Relaxed crystal structures

BaCaMgAs2 (Cmc21), relaxed in r2SCAN+rVV10:
{"group": "Cmc2_1", "cell": {"a": 4.447, "b": 17.689, "c": 7.094}, "sites": [["Ba", "4a", 0, 0.1984, 0], ["Ca", "4a", 0, 0.0258, 0.2945], ["Mg", "4a", 0, 0.4073, 0.1277], ["As", "4a", 0, 0.1629, 0.5323], ["As", "4a", 0, 0.4458, 0.5034]]}

LiBaAs7 (Ama2), relaxed in r2SCAN+rVV10:
{"group": "Ama2", "cell": {"a": 12.526, "b": 11.195, "c": 7.079}, "sites": [["Ba", "4a", 0, 0, 0], ["Li", "4b", 0.25, 0.2253, 0.4264], ["As", "4b", 0.25, 0.0859, 0.0792], ["As", "4b", 0.25, 0.2656, 0.8899], ["As", "4b", 0.25, 0.9429, 0.831], ["As", "8c", 0.1468, 0.0349, 0.5612], ["As", "8c", 0.096, 0.2241, 0.6903]]}

LiBa2AsTe (P63/mmc), relaxed in r2SCAN+rVV10:
{"group": "P6_3/mmc", "cell": {"a": 4.742, "c": 17.136}, "sites": [["Te", "2a", 0, 0, 0], ["Li", "2b", 0, 0, 0.25], ["As", "2c", "1/3", "2/3", 0.25], ["Ba", "4f", "1/3", "2/3", 0.623]]}

Ba2Mg3As2Te2 (P2/m), relaxed in r2SCAN+rVV10:
{"group": "P2/m", "cell": {"a": 11.142, "b": 4.569, "c": 11.275, "beta": 91.56}, "sites": [["Ba", "1d", 0.5, 0, 0], ["Ba", "1c", 0, 0, 0.5], ["Ba", "2n", 0.2494, 0.5, 0.2538], ["Te", "2m", 0.1981, 0, 0.0284], ["Te", "2n", 0.9398, 0.5, 0.2899], ["As", "2n", 0.449, 0.5, 0.7761], ["As", "2m", 0.6917, 0, 0.5329], ["Mg", "2n", 0.2353, 0.5, 0.8842], ["Mg", "2m", 0.4795, 0, 0.6451], ["Mg", "2n", 0.7152, 0.5, 0.405]]}

Ba8SiAs4Te4 (F-43m), relaxed in r2SCAN+rVV10:
{"group": "F-43m", "cell": {"a": 13.76}, "sites": [["Si", "4a", 0, 0, 0], ["As", "16e", 0.1057, 0.1057, 0.1057], ["Ba", "16e", 0.8671, 0.8671, 0.8671], ["Ba", "16e", 0.3706, 0.3706, 0.3706], ["Te", "16e", 0.6184, 0.6184, 0.6184]]}

Ba2Ca2As2Te (R-3m), relaxed in r2SCAN+rVV10:
{"group": "R-3m", "cell": {"a": 4.878, "c": 36.194}, "sites": [["Te", "3a", 0, 0, 0], ["Ba", "6c", 0, 0, 0.3901], ["As", "6c", 0, 0, 0.2201], ["Ca", "6c", 0, 0, 0.1364]]}

Ba2Sr2As2Te (R-3m), relaxed in r2SCAN+rVV10:
{"group": "R-3m", "cell": {"a": 5.053, "c": 36.303}, "sites": [["Te", "3a", 0, 0, 0], ["Ba", "6c", 0, 0, 0.3876], ["As", "6c", 0, 0, 0.2243], ["Sr", "6c", 0, 0, 0.1341]]}

Ba2Sr2As2Te (P63/mmc), relaxed in r2SCAN+rVV10:
{"group": "P6_3/mmc", "cell": {"a": 5.007, "c": 24.837}, "sites": [["Te", "2c", "1/3", "2/3", 0.25], ["Ba", "4e", 0, 0, 0.1662], ["As", "4f", "1/3", "2/3", 0.9148], ["Sr", "4f", "1/3", "2/3", 0.0476]]}
